Relaxed point defects in SnS2 (Fd-3m)

Each is one defect in a periodic cell, named by the atoms that it adds and removes. Nearby atoms may have rearranged, and its site needn't be the most stable one. Unless it was free, the lattice is the bulk crystal's, which may come from another functional.

Fe in place of one Sn atom (FeS32Sn15, charge -2), loosely relaxed in r2SCAN:
48
Lattice="0 10.4399 0 -10.4399 0 0 0 0 10.4399" pbc="T T T"
S -2.632 5.279 0.046
S -5.154 7.804 0.048
Sn -2.528 7.906 0.007
S -10.435 10.438 2.321
Sn -0.016 2.538 2.535
Sn -7.896 10.418 2.536
S -7.852 2.582 2.572
S -5.185 5.249 2.573
Sn -2.601 5.215 2.611
S -0.034 5.168 2.631
Sn -5.221 7.833 2.613
S -2.652 7.784 2.617
S -5.266 10.399 2.631
S -2.642 2.649 2.654
S -7.787 7.793 2.654
S -5.191 2.578 5.239
Sn -2.611 2.616 5.214
S -0.045 2.635 5.161
S -7.858 5.245 5.24
S -2.582 5.194 5.195
Sn 0 5.217 5.212
Sn -7.817 7.824 5.213
S -5.239 7.853 5.197
S -7.8 10.391 5.162
Sn -5.218 10.436 5.212
S -2.635 0.05 5.271
S -10.383 7.799 5.269
S -5.162 0.047 7.794
S -7.785 2.648 7.812
Sn -5.215 2.613 7.824
S -2.648 2.64 7.773
Sn -7.821 5.218 7.825
S -5.237 5.197 7.848
S -10.387 5.272 7.794
S -7.795 7.785 7.772
Sn -2.532 0.015 7.897
Sn -10.419 7.903 7.895
S -2.583 7.852 7.857
S -10.432 0.002 8.108
S -2.321 0.005 10.434
S -0.002 2.326 10.438
Sn -7.903 2.531 10.422
S -5.277 2.631 10.39
S -7.805 5.157 10.391
Sn -5.219 5.218 10.43
S -10.428 8.113 10.432
Fe -10.435 10.439 10.435
S -8.108 10.433 10.439

Fe in place of one Sn atom (FeS32Sn15, atomic moments summing to 2 μB), loosely relaxed in r2SCAN:
48
Lattice="0 10.4399 0 -10.4399 0 0 0 0 10.4399" pbc="T T T"
S -8.081 0.001 0.001
S -10.435 2.351 -0.001
S -2.626 5.282 0.043
S -5.154 7.81 0.041
Sn -2.562 7.874 0.032
S -10.433 0 2.365
S -7.89 2.544 2.538
S -2.605 2.636 2.64
Sn -0.032 2.573 2.566
S -5.187 5.245 2.561
Sn -2.606 5.216 2.613
S -0.031 5.167 2.623
S -7.8 7.829 2.639
Sn -5.219 7.826 2.61
S -2.642 7.794 2.603
Sn -7.86 10.402 2.569
S -5.265 10.399 2.622
Sn -5.216 0.002 5.213
S -5.183 2.576 5.25
Sn -2.608 2.61 5.214
S -0.038 2.625 5.158
S -7.865 5.248 5.248
S -2.574 5.185 5.193
Sn 0.001 5.222 5.214
Sn -7.825 7.825 5.214
S -5.248 7.867 5.191
S -7.811 10.394 5.162
S -2.621 0.04 5.27
S -10.393 7.817 5.268
S -5.164 0.043 7.804
S -7.796 2.639 7.825
Sn -5.219 2.618 7.829
S -2.638 2.608 7.787
Sn -7.813 5.216 7.829
S -5.232 5.199 7.847
S -10.387 5.267 7.805
S -7.823 7.797 7.788
Sn -2.569 0.036 7.861
Sn -10.397 7.863 7.861
S -2.54 7.895 7.891
S -10.435 10.435 8.064
Fe -10.436 0 10.435
Sn -7.871 2.567 10.397
S -5.28 2.617 10.399
S -7.817 5.159 10.4
Sn -5.221 5.214 10.424
S -10.436 8.086 10.428
S -2.349 10.439 10.429

Fe in place of one Sn atom (FeS32Sn15, charge +2, atomic moments summing to 3.7 μB), relaxed in r2SCAN:
48
Lattice="0 10.4399 0 -10.4399 0 0 0 0 10.4399" pbc="T T T"
S -8.04 0.008 0.079
S -2.638 5.183 0.06
Sn -2.474 7.688 0.104
S -5.049 7.848 0.054
S -2.033 0.099 0.61
S -0.63 10.374 2.035
Sn -0.113 2.737 2.474
S -7.978 2.474 2.573
S -2.676 2.69 2.628
S -5.244 5.247 2.585
S -0.055 5.252 2.638
Sn -5.196 7.792 2.604
S -7.817 7.921 2.629
Sn -7.549 10.433 2.571
S -5.104 10.423 2.611
Sn -2.665 5.223 2.674
S -2.619 7.751 2.662
S -2.609 0.035 5.086
S -0.065 2.587 5.057
S -7.805 10.422 5.122
Sn -5.22 0.005 5.22
Sn -2.612 2.651 5.206
Sn -10.421 5.207 5.208
S -7.849 5.263 5.217
Sn -7.857 7.835 5.228
S -5.268 7.884 5.169
S -5.174 2.564 5.265
S -2.573 5.192 5.251
S -10.421 7.82 5.306
Sn -2.58 10.426 7.532
S -2.622 2.501 7.815
S -10.384 5.182 7.765
Sn -7.789 5.211 7.798
S -7.842 7.804 7.793
S -5.122 10.434 7.806
S -7.792 2.621 7.85
Sn -5.223 2.594 7.859
S -5.208 5.173 7.853
Sn -10.408 7.74 7.88
S -2.576 7.948 7.972
S -0.088 10.429 8.034
Fe -10.299 0.024 10.278
S -10.387 2.615 10.411
S -5.303 2.609 10.427
Sn -7.876 2.678 10.412
S -7.768 5.237 10.391
Sn -5.209 5.219 10.429
S -10.42 7.829 10.387

Fe in place of one Sn atom (FeS32Sn15, charge +4, atomic moments summing to 1.9 μB), loosely relaxed in r2SCAN:
48
Lattice="0 10.4399 0 -10.4399 0 0 0 0 10.4399" pbc="T T T"
S -5.194 7.818 0.036
S -0.059 2.428 0.096
S -2.57 5.338 0.083
Sn -2.677 7.907 0.183
S -10.417 8.403 0.656
S -10.431 9.826 2.087
S -7.99 2.286 2.401
S -2.549 2.62 2.636
Sn -0.044 2.911 2.588
S -5.205 5.201 2.574
Sn -2.658 5.241 2.647
S -0.014 5.347 2.631
S -7.758 7.761 2.609
Sn -5.215 7.778 2.627
S -5.301 10.396 2.608
S -2.703 7.836 2.72
Sn -7.798 10.261 2.814
S -10.432 2.605 5.117
Sn -5.208 -0.001 5.2
S -5.168 2.56 5.218
Sn -2.584 2.586 5.216
Sn -10.438 5.209 5.227
S -7.86 5.221 5.215
S -2.559 5.17 5.208
Sn -7.732 7.736 5.215
S -10.33 7.847 5.175
S -5.216 7.862 5.214
S -7.847 10.335 5.256
S -2.605 10.434 5.314
Sn -10.258 7.8 7.617
S -7.832 2.707 7.711
S -5.339 0.015 7.797
Sn -2.904 0.046 7.843
S -2.616 2.551 7.798
Sn -5.237 2.66 7.78
Sn -7.778 5.219 7.801
S -10.396 5.302 7.819
S -7.758 7.763 7.821
S -5.201 5.207 7.863
S -2.283 7.991 8.029
S -9.822 10.434 8.345
S -8.4 10.42 9.776
Sn -7.904 2.68 10.248
S -2.425 0.062 10.336
S -5.335 2.578 10.343
Fe -0.179 0.181 10.435
S -7.81 5.196 10.392
Sn -5.194 5.202 10.438

Fe in place of one Sn atom (FeS32Sn15, charge -1, atomic moments summing to 1.1 μB), relaxed in r2SCAN:
48
Lattice="0 10.4399 0 -10.4399 0 0 0 0 10.4399" pbc="T T T"
S -2.63 5.283 0.038
S -5.15 7.806 0.039
Sn -2.539 7.895 0.019
S -0.005 10.43 2.338
Sn -0.032 2.541 2.54
S -7.878 2.556 2.543
Sn -7.894 10.402 2.542
S -2.627 2.641 2.645
S -5.191 5.245 2.568
Sn -2.608 5.216 2.604
S -0.04 5.155 2.622
S -7.794 7.806 2.644
Sn -5.22 7.828 2.605
S -2.644 7.792 2.603
S -5.28 10.396 2.621
S -5.192 2.572 5.241
Sn -2.613 2.611 5.211
S -0.047 2.626 5.15
S -7.861 5.246 5.24
S -2.577 5.189 5.187
Sn 0.001 5.216 5.211
Sn -7.823 7.824 5.21
S -5.245 7.854 5.188
S -7.811 10.391 5.152
Sn -5.221 10.433 5.209
S -2.632 0.045 5.274
S -10.389 7.805 5.274
S -5.155 0.045 7.798
S -7.797 2.637 7.819
Sn -5.221 2.612 7.824
S -2.646 2.621 7.777
Sn -7.824 5.213 7.824
S -5.242 5.195 7.85
S -10.391 5.28 7.8
S -7.816 7.788 7.777
Sn -2.54 0.026 7.885
Sn -10.411 7.895 7.885
S -2.565 7.872 7.879
S -10.429 0.006 8.085
S -2.342 0.01 10.437
S -0.011 2.34 10.429
Sn -7.897 2.539 10.402
S -5.286 2.622 10.391
S -7.814 5.15 10.39
Sn -5.222 5.214 10.429
S -10.424 8.093 10.437
Fe -10.437 10.438 10.434
S -8.095 10.425 10.43

Fe in place of one Sn atom (FeS32Sn15, charge +1, atomic moments summing to 2.9 μB), relaxed in r2SCAN:
48
Lattice="0 10.4399 0 -10.4399 0 0 0 0 10.4399" pbc="T T T"
S -2.613 5.275 0.029
S -5.145 7.817 0.035
Sn -2.567 7.848 0.043
S -0.001 0 2.357
S -7.911 2.521 2.52
S -2.604 2.639 2.639
Sn -0.045 2.592 2.591
S -5.187 5.244 2.572
Sn -2.606 5.226 2.604
S -0.029 5.17 2.626
S -7.804 7.819 2.633
Sn -5.217 7.827 2.608
S -2.63 7.811 2.594
Sn -7.847 10.378 2.574
S -5.267 10.406 2.611
S -5.186 2.572 5.242
Sn -2.612 2.607 5.218
S -0.042 2.621 5.167
Sn -10.434 5.221 5.222
S -2.569 5.182 5.184
S -7.86 5.254 5.247
Sn -7.821 7.828 5.212
S -5.247 7.865 5.188
S -7.816 10.398 5.156
Sn -5.221 10.438 5.204
S -2.622 0.038 5.266
S -10.39 7.817 5.275
S -5.161 0.029 7.8
Sn -2.584 0.049 7.84
S -7.803 2.632 7.837
Sn -5.219 2.607 7.822
S -2.632 2.607 7.798
Sn -7.821 5.218 7.826
S -10.401 5.273 7.817
S -7.822 7.804 7.791
S -5.238 5.187 7.857
Sn -10.38 7.852 7.857
S -2.522 7.915 7.91
S -10.434 0.006 8.074
S -2.365 0.01 10.436
Fe -0.023 0.026 10.436
S -0.009 2.369 10.435
Sn -7.848 2.57 10.387
S -5.275 2.618 10.398
S -7.812 5.148 10.4
Sn -5.213 5.218 10.434
S -10.424 8.074 10.438
S -8.071 10.427 10.434

Fe in place of one Sn atom (FeS32Sn15, charge +3, atomic moments summing to 2.8 μB), relaxed in r2SCAN:
48
Lattice="0 10.4399 0 -10.4399 0 0 0 0 10.4399" pbc="T T T"
S -2.603 5.232 0.056
Sn -2.507 7.745 0.131
S -5.078 7.859 0.067
S -8.095 10.427 0.081
S -2.048 0.087 0.61
S -0.636 10.352 2.036
S -8.003 2.453 2.543
Sn -0.136 2.692 2.504
S -2.681 2.682 2.617
S -5.223 5.244 2.571
S -0.045 5.206 2.599
Sn -5.2 7.788 2.621
S -7.825 7.91 2.63
Sn -7.557 10.412 2.598
S -5.118 10.418 2.608
Sn -2.648 5.22 2.656
S -2.616 7.753 2.674
S -2.604 0.04 5.106
S -0.076 2.581 5.077
S -7.809 10.417 5.13
Sn -5.22 0.003 5.22
Sn -2.629 2.659 5.204
Sn -10.416 5.196 5.198
S -7.851 5.246 5.214
S -2.557 5.199 5.233
Sn -7.84 7.825 5.228
S -5.256 7.879 5.181
S -5.187 2.566 5.257
S -10.413 7.816 5.279
Sn -2.589 0.015 7.547
S -2.613 2.519 7.819
S -7.786 2.614 7.846
Sn -5.214 2.599 7.844
S -10.394 5.202 7.79
Sn -7.799 5.213 7.792
Sn -10.392 7.739 7.835
S -7.841 7.817 7.798
S -5.115 10.437 7.807
S -5.222 5.18 7.858
S -2.545 7.975 7.999
S -0.077 0.014 8.093
Fe -10.31 0.009 10.294
S -10.386 2.403 10.382
S -5.271 2.621 10.417
Sn -7.83 2.677 10.392
S -7.799 5.223 10.381
Sn -5.205 5.237 10.425
S -10.383 8.043 10.372

Y in place of one Sn atom (S32Sn15Y, charge -1), loosely relaxed in r2SCAN:
48
Lattice="0 10.4399 0 -10.4399 0 0 0 0 10.4399" pbc="T T T"
Sn -7.813 2.617 0.031
S -2.654 5.241 0.023
S -5.191 7.774 0.027
S -7.706 0.076 0.072
S -10.355 2.729 0.076
S -2.639 7.793 2.543
Sn -7.826 0.035 2.607
Sn -10.4 2.615 2.613
S -7.816 2.618 2.608
S -2.553 2.642 2.642
Sn -2.605 5.217 2.6
S -5.183 5.258 2.583
Sn -5.215 7.835 2.604
S -7.789 7.881 2.639
S -10.362 0.078 2.727
S -0.027 5.205 2.663
S -5.237 10.414 2.671
Sn -5.208 0.001 5.227
S -2.654 0.029 5.227
Sn -2.601 2.607 5.212
S -0.022 2.662 5.198
Sn -10.434 5.216 5.219
S -2.582 5.184 5.177
S -7.845 5.254 5.25
S -10.402 7.771 5.242
Sn -7.823 7.831 5.209
S -5.248 7.853 5.18
S -7.762 10.41 5.193
S -5.178 2.591 5.255
S -0.077 10.361 7.696
S -5.205 0.025 7.781
Sn -5.224 2.603 7.834
S -2.65 2.556 7.784
S -10.409 5.235 7.774
Sn -7.831 5.214 7.827
S -5.253 5.183 7.848
S -7.887 7.789 7.779
S -2.623 7.819 7.816
Sn -0.042 7.823 7.828
Sn -2.616 10.4 7.813
S -7.8 2.64 7.882
S -5.229 2.659 10.41
S -7.769 5.202 10.404
Sn -5.211 5.216 10.436
S -0.065 7.702 10.363
Sn -2.605 7.826 10.392
Y -10.438 10.436 10.431
S -2.732 10.368 10.35

Y in place of one Sn atom (S32Sn15Y, charge +1), relaxed in r2SCAN:
48
Lattice="0 10.4399 0 -10.4399 0 0 0 0 10.4399" pbc="T T T"
S -5.202 2.734 0.021
S -7.526 0.12 0.091
Sn -7.775 2.718 0.073
S -2.629 5.281 0.077
S -5.036 7.923 0.113
Sn -2.449 7.824 0.177
S -2.199 0.027 0.713
S -0.724 10.411 2.187
Sn -0.188 2.61 2.449
Sn -7.534 0.024 2.575
S -8.019 2.487 2.644
S -2.748 2.712 2.614
S -0.059 5.155 2.621
S -5.238 5.295 2.592
S -7.801 7.948 2.603
S -5.107 0.01 2.724
Sn -2.657 5.222 2.678
S -2.602 7.729 2.741
Sn -5.175 7.827 2.661
S -0.111 2.51 5.043
S -2.735 0.009 5.094
S -7.868 10.398 5.138
Sn -2.659 2.624 5.191
Sn -10.42 5.108 5.169
S -7.843 5.222 5.225
S -0.011 7.689 5.198
Sn -7.886 7.801 5.192
S -5.304 7.874 5.221
Sn -5.299 0.007 5.288
S -5.221 2.578 5.313
S -2.582 5.154 5.259
S -0.104 10.304 7.499
Sn -2.588 10.393 7.522
S -10.4 5.141 7.729
S -2.598 2.475 7.807
Sn -7.807 5.22 7.813
Sn -0.066 7.707 7.768
S -7.912 7.796 7.754
S -5.142 0.024 7.861
S -7.754 2.64 7.925
Sn -5.186 2.628 7.896
S -5.218 5.209 7.855
S -2.646 7.93 8.008
Y -10.12 0.016 10.089
S -10.396 7.717 10.3
S -10.315 2.733 10.394
S -7.736 5.281 10.405
Sn -5.174 5.318 10.429

Y in place of one Sn atom (S32Sn15Y, charge +3, atomic moments summing to 1.3 μB), loosely relaxed in r2SCAN:
48
Lattice="0 10.4399 0 -10.4399 0 0 0 0 10.4399" pbc="T T T"
Sn -7.769 2.639 0.015
S -5.198 2.637 0.014
Sn -5.213 5.202 0.018
S -7.664 0.049 0.142
S -10.356 2.678 0.143
S -2.639 5.158 0.067
S -5.151 7.797 0.058
S -2.626 10.392 0.396
S -1.55 10.227 2.05
Sn -7.509 0.05 2.629
S -7.866 2.559 2.621
S -2.518 2.696 2.639
Sn -10.385 2.964 2.592
S -5.168 5.285 2.632
Sn -5.231 7.831 2.633
S -2.62 7.776 2.557
S -7.816 7.96 2.647
S -5.083 0.009 2.673
Sn -2.613 5.217 2.666
S 0 5.39 2.664
S -2.626 0.035 5.074
S -0.004 2.61 5.091
Sn -2.589 2.649 5.22
S -2.538 5.194 5.231
S -7.825 5.253 5.246
S -10.407 7.787 5.249
Sn -7.824 7.824 5.243
S -5.237 7.885 5.198
S -7.793 10.429 5.161
Sn -5.217 0.004 5.266
S -5.152 2.562 5.292
Sn -10.393 5.235 5.255
Sn -2.525 10.396 7.506
S -0.037 10.36 7.624
S -2.559 2.487 7.806
S -10.382 5.182 7.791
Sn -7.782 5.195 7.822
Sn -10.412 7.749 7.809
S -7.849 7.79 7.811
S -5.06 10.438 7.843
S -7.751 2.601 7.896
Sn -5.165 2.608 7.876
S -5.204 5.174 7.886
S -2.585 7.881 7.855
Y -10.275 0.003 10.221
S -7.761 5.203 10.422
Sn -2.618 7.641 10.39
S -0.1 7.747 10.363

Y in place of one Sn atom (S32Sn15Y, atomic moments summing to 0.7 μB), loosely relaxed in r2SCAN:
48
Lattice="0 10.4399 0 -10.4399 0 0 0 0 10.4399" pbc="T T T"
Sn -7.8 2.63 0.013
S -2.65 5.233 0.029
S -5.2 7.778 0.036
S -7.705 0.082 0.082
S -10.349 2.731 0.081
Sn -7.813 0.02 2.631
Sn -10.413 2.621 2.631
S -7.824 2.608 2.598
S -2.56 2.636 2.637
Sn -2.6 5.213 2.607
S -5.181 5.265 2.587
Sn -5.22 7.844 2.613
S -2.645 7.787 2.552
S -7.798 7.871 2.638
S -10.357 0.077 2.728
S -0.022 5.208 2.658
S -5.226 10.422 2.651
S -2.665 0.034 5.226
Sn -2.59 2.609 5.208
S -0.015 2.658 5.209
Sn -10.434 5.215 5.218
S -2.582 5.188 5.184
S -7.847 5.261 5.24
S -10.402 7.774 5.23
Sn -7.826 7.839 5.208
S -5.248 7.843 5.189
S -7.78 10.414 5.21
Sn -5.222 10.43 5.21
S -5.169 2.577 5.251
S -0.07 10.36 7.696
S -5.196 0.027 7.769
Sn -5.224 2.605 7.83
S -2.646 2.557 7.779
S -10.415 5.233 7.777
Sn -7.838 5.218 7.818
S -5.256 5.188 7.85
S -7.88 7.798 7.778
S -2.615 7.822 7.83
Sn -0.027 7.818 7.808
Sn -2.613 10.409 7.803
S -7.8 2.645 7.875
S -5.225 2.659 10.408
S -7.77 5.207 10.396
Sn -5.21 5.218 10.439
S -0.077 7.705 10.358
Sn -2.624 7.808 10.413
Y -10.436 10.438 10.432
S -2.73 10.356 10.353

Y in place of one Sn atom (S32Sn15Y, charge +2, atomic moments summing to 0.7 μB), loosely relaxed in r2SCAN:
48
Lattice="0 10.4399 0 -10.4399 0 0 0 0 10.4399" pbc="T T T"
Sn -7.779 2.613 0.02
S -5.212 2.628 0.03
Sn -5.236 5.189 0.04
S -2.661 5.163 0.05
S -5.164 7.766 0.044
S -10.361 2.685 0.135
S -7.737 0.037 0.181
S -2.778 10.361 0.163
S -1.782 10.371 1.921
S -2.599 7.79 2.528
S -7.865 2.556 2.634
S -2.509 2.729 2.636
Sn -10.38 2.973 2.581
S -5.172 5.271 2.64
Sn -2.611 5.26 2.648
Sn -5.185 7.824 2.62
Sn -7.507 0.044 2.654
S -5.085 0.008 2.688
S -10.42 5.396 2.664
S -7.779 7.954 2.666
S -2.6 0.048 5.108
S -10.428 2.612 5.084
Sn -2.573 2.655 5.226
S -2.532 5.209 5.219
S -5.203 7.88 5.189
S -7.766 10.425 5.187
S -5.135 2.562 5.303
Sn -10.388 5.239 5.252
S -7.817 5.249 5.26
S -10.364 7.787 5.266
Sn -7.787 7.823 5.258
Sn -5.176 10.437 5.28
Sn -2.484 10.407 7.555
S -0.008 10.362 7.659
S -2.538 2.516 7.803
S -10.361 5.181 7.783
Sn -7.772 5.179 7.841
Sn -10.399 7.759 7.834
S -7.828 7.771 7.824
S -2.566 7.865 7.814
S -7.729 2.582 7.902
Sn -5.138 2.589 7.893
S -5.199 5.153 7.898
S -5.036 10.432 7.862
Sn -2.613 7.654 10.35
Y -10.393 10.427 10.297
S -7.781 5.18 10.435
S -0.09 7.719 10.375

V in place of one Sn atom (S32Sn15V, charge +1), loosely relaxed in r2SCAN:
48
Lattice="0 10.4399 0 -10.4399 0 0 0 0 10.4399" pbc="T T T"
S -2.445 0.004 0.023
Sn -5.274 5.166 0.02
S -2.66 5.216 0.037
S -5.218 7.779 0.039
Sn -2.657 7.773 0.04
S -10.438 7.998 0.023
S -0.048 2.348 0.051
S -8.091 10.392 0.052
V -0.199 10.253 0.311
S -7.925 2.515 2.536
S -0.044 10.395 2.501
Sn -0.036 2.691 2.564
S -5.218 5.225 2.596
Sn -2.639 5.22 2.607
S -0.055 5.229 2.622
S -7.802 7.844 2.649
Sn -5.225 7.804 2.609
S -2.636 7.808 2.574
Sn -7.75 10.401 2.564
S -5.21 10.389 2.618
S -2.592 2.643 2.653
S -2.599 0.041 5.245
S -5.178 2.569 5.248
Sn -2.606 2.626 5.237
S -0.037 2.66 5.15
S -2.584 5.208 5.178
Sn -0.008 5.254 5.225
S -10.395 7.844 5.249
Sn -7.809 7.838 5.232
S -5.227 7.858 5.18
S -7.783 10.407 5.15
Sn -5.189 10.434 5.22
S -7.874 5.266 5.251
S -5.128 0.022 7.804
Sn -2.532 0.073 7.8
S -7.824 2.615 7.812
Sn -5.236 2.595 7.831
S -2.637 2.624 7.813
Sn -7.843 5.204 7.835
S -10.416 5.315 7.808
S -7.819 7.805 7.808
Sn -10.369 7.912 7.806
S -5.265 5.174 7.884
S -2.531 7.912 7.954
S -0.019 10.425 8.085
Sn -7.92 2.517 10.364
S -5.318 2.581 10.403
S -7.858 5.121 10.406

V in place of one Sn atom (S32Sn15V, charge -1, atomic moments summing to 1.8 μB), relaxed in r2SCAN:
48
Lattice="0 10.4399 0 -10.4399 0 0 0 0 10.4399" pbc="T T T"
S -7.962 0.01 0.016
S -10.424 2.478 0.021
Sn -5.208 5.222 0
S -2.627 5.274 0.033
S -5.158 7.804 0.034
Sn -2.555 7.878 0.009
S -10.417 0.021 2.47
S -7.861 2.573 2.56
S -2.602 2.645 2.646
Sn -0.012 2.565 2.568
S -5.187 5.243 2.582
Sn -2.604 5.224 2.602
S -0.034 5.175 2.637
S -7.795 7.831 2.645
Sn -5.216 7.826 2.602
S -2.635 7.805 2.586
Sn -7.872 10.421 2.563
S -5.26 10.396 2.634
Sn -5.216 0 5.212
S -5.185 2.582 5.244
Sn -2.607 2.607 5.216
S -0.039 2.639 5.174
Sn -10.437 5.217 5.216
S -7.854 5.248 5.248
S -2.58 5.185 5.185
Sn -7.827 7.825 5.216
S -5.25 7.858 5.185
S -7.793 10.392 5.169
S -2.639 0.04 5.259
S -10.395 7.794 5.26
S -5.172 0.039 7.791
S -7.801 2.636 7.845
Sn -5.221 2.609 7.826
S -2.643 2.599 7.786
Sn -7.822 5.215 7.83
S -10.393 5.265 7.795
S -7.831 7.794 7.787
Sn -2.562 0.009 7.863
S -5.239 5.192 7.859
Sn -10.422 7.876 7.866
S -2.573 7.859 7.872
S -0.017 10.422 7.95
V -10.437 0.007 10.426
Sn -7.874 2.559 10.422
S -5.27 2.641 10.396
S -7.791 5.162 10.399
S -0.006 7.969 10.411
S -2.471 10.428 10.408

V in place of one Sn atom (S32Sn15V, charge -3, atomic moments summing to 1.9 μB), relaxed in r2SCAN:
48
Lattice="0 10.4399 0 -10.4399 0 0 0 0 10.4399" pbc="T T T"
S -7.955 0.01 0.004
S -10.425 2.481 0.005
Sn -7.887 2.547 0.002
S -2.643 5.271 0.026
S -5.164 7.79 0.026
S -10.431 0.005 2.458
Sn -7.884 0.003 2.55
Sn -10.433 2.551 2.55
S -7.818 2.619 2.577
S -5.192 5.243 2.573
Sn -2.6 5.219 2.605
Sn -5.214 7.834 2.604
S -2.631 7.803 2.585
S -2.628 2.64 2.656
S -0.024 5.191 2.655
S -7.794 7.807 2.658
S -5.243 10.409 2.656
Sn -5.214 -0.001 5.215
S -2.65 0.046 5.239
S -5.195 2.584 5.233
Sn -2.613 2.615 5.215
S -0.044 2.655 5.19
Sn -10.434 5.219 5.215
S -7.85 5.238 5.232
S -2.579 5.197 5.199
S -10.389 7.783 5.24
Sn -7.82 7.82 5.216
S -5.238 7.855 5.198
S -7.778 10.389 5.19
S -5.19 0.03 7.776
S -7.803 2.633 7.842
Sn -5.219 2.605 7.826
S -2.64 2.629 7.774
S -10.404 5.244 7.776
Sn -7.829 5.216 7.825
S -7.804 7.795 7.775
S -5.237 5.197 7.855
S -2.615 7.818 7.851
Sn 0 7.885 7.88
Sn -2.55 10.433 7.88
S -0.003 10.432 7.977
V -10.434 0.001 10.437
S -5.266 2.643 10.405
S -7.791 5.168 10.404
Sn -5.217 5.217 10.434
Sn -2.543 7.893 10.425
S -0.005 7.961 10.426
S -2.474 10.43 10.426

V in place of one Sn atom (S32Sn15V, charge -2, atomic moments summing to 2.5 μB), loosely relaxed in r2SCAN:
48
Lattice="0 10.4399 0 -10.4399 0 0 0 0 10.4399" pbc="T T T"
S -7.944 0.017 0.018
S -10.418 2.492 0.02
S -2.642 5.271 0.038
S -5.165 7.792 0.035
S -10.417 0.019 2.483
Sn -7.882 0.001 2.551
Sn -10.436 2.554 2.553
S -7.839 2.598 2.58
S -2.611 2.651 2.648
S -5.185 5.247 2.578
Sn -2.602 5.22 2.605
S -0.035 5.18 2.643
Sn -5.212 7.831 2.603
S -2.639 7.792 2.594
S -5.256 10.398 2.643
S -7.782 7.826 2.651
S -5.184 2.584 5.247
Sn -2.605 2.612 5.212
S -0.038 2.648 5.175
Sn -10.436 5.218 5.213
S -7.851 5.246 5.245
S -2.582 5.191 5.189
Sn -7.824 7.825 5.215
S -5.245 7.852 5.187
S -7.787 10.392 5.173
Sn -5.216 10.438 5.213
S -2.645 0.045 5.259
S -10.391 7.789 5.256
S -5.175 0.045 7.784
S -7.795 2.641 7.834
Sn -5.223 2.612 7.831
S -2.654 2.608 7.776
Sn -7.823 5.213 7.829
S -5.239 5.196 7.846
S -10.39 5.258 7.783
S -7.823 7.782 7.78
S -2.595 7.837 7.847
Sn -10.438 7.884 7.879
Sn -2.55 10.434 7.881
S -0.014 10.42 7.949
V -10.436 0 10.436
Sn -7.884 2.55 10.436
S -5.267 2.641 10.399
S -7.793 5.168 10.398
Sn -5.217 5.217 10.432
Sn -2.547 7.889 10.431
S -0.013 7.948 10.412
S -2.488 10.423 10.414

V in place of one Sn atom (S32Sn15V, atomic moments summing to 1 μB), relaxed in r2SCAN:
48
Lattice="0 10.4399 0 -10.4399 0 0 0 0 10.4399" pbc="T T T"
Sn -5.232 5.166 0.02
S -5.158 7.762 0.041
Sn -2.568 7.759 0.038
S -0.035 8.011 0.037
S -8.049 10.418 0.015
V -0.254 0.051 0.076
S -0.023 2.442 0.083
S -2.635 5.204 0.056
S -0.008 0.049 2.465
S -7.872 2.529 2.547
Sn -7.857 10.386 2.543
Sn -0.012 2.607 2.635
S -5.204 5.231 2.599
Sn -2.619 5.208 2.639
Sn -5.241 7.812 2.611
S -2.65 7.792 2.592
S -5.265 10.388 2.614
S -2.609 2.642 2.677
S -0.045 5.196 2.675
S -7.823 7.816 2.654
S -2.638 0.039 5.213
Sn -2.618 2.616 5.237
S -0.05 2.649 5.22
S -2.6 5.193 5.221
Sn -7.83 7.83 5.236
S -5.252 7.848 5.191
S -7.808 10.394 5.154
Sn -5.231 10.427 5.193
S -5.193 2.566 5.259
Sn -0.019 5.237 5.261
S -7.877 5.257 5.275
S -10.399 7.815 5.314
S -5.163 0.008 7.784
Sn -2.568 0.012 7.772
S -7.828 2.617 7.847
Sn -5.247 2.58 7.84
S -2.653 2.571 7.814
S -10.409 5.281 7.84
S -7.81 7.797 7.814
Sn -7.834 5.206 7.854
S -5.249 5.162 7.878
Sn -10.377 7.885 7.918
S -2.552 7.888 7.919
S -0.038 0.005 8.03
Sn -7.872 2.506 10.408
S -5.281 2.583 10.412
S -7.811 5.115 10.422
S -2.52 10.422 10.433

V in place of one Sn atom (S32Sn15V, charge +2, atomic moments summing to 0.7 μB), loosely relaxed in r2SCAN:
48
Lattice="0 10.4399 0 -10.4399 0 0 0 0 10.4399" pbc="T T T"
S -10.382 2.21 0.049
Sn -5.244 5.194 0.024
Sn -2.666 7.753 0.044
S -0.014 7.969 0.047
S -2.494 0.006 0.056
S -8.219 0.06 0.051
S -2.642 5.203 0.06
S -5.225 7.794 0.051
V -0.31 10.178 0.287
S -7.921 2.523 2.538
S -0.056 10.382 2.485
S -2.581 2.61 2.64
Sn -0.038 2.661 2.612
S -5.207 5.231 2.595
Sn -2.628 5.196 2.635
S -0.04 5.196 2.609
Sn -5.248 7.814 2.623
S -2.657 7.786 2.567
S -7.831 7.854 2.637
Sn -7.794 10.401 2.612
S -5.255 10.403 2.613
Sn -5.201 0.007 5.216
S -2.604 0.033 5.232
S -5.167 2.58 5.239
Sn -2.595 2.615 5.234
S -0.028 2.636 5.175
S -2.579 5.193 5.2
Sn -0.003 5.238 5.216
S -7.871 5.276 5.249
S -10.406 7.832 5.248
Sn -7.824 7.847 5.233
S -5.246 7.872 5.19
S -7.8 10.416 5.177
S -5.141 0.032 7.808
Sn -2.563 0.039 7.774
S -7.799 2.634 7.836
Sn -5.211 2.61 7.813
S -2.615 2.589 7.826
Sn -7.826 5.223 7.822
S -10.402 5.304 7.805
S -7.851 7.821 7.825
Sn -10.4 7.884 7.794
S -5.247 5.187 7.898
S -2.555 7.891 7.962
S -0.059 10.395 8.134
Sn -7.779 2.64 10.377
S -5.253 2.59 10.408
S -7.847 5.17 10.414
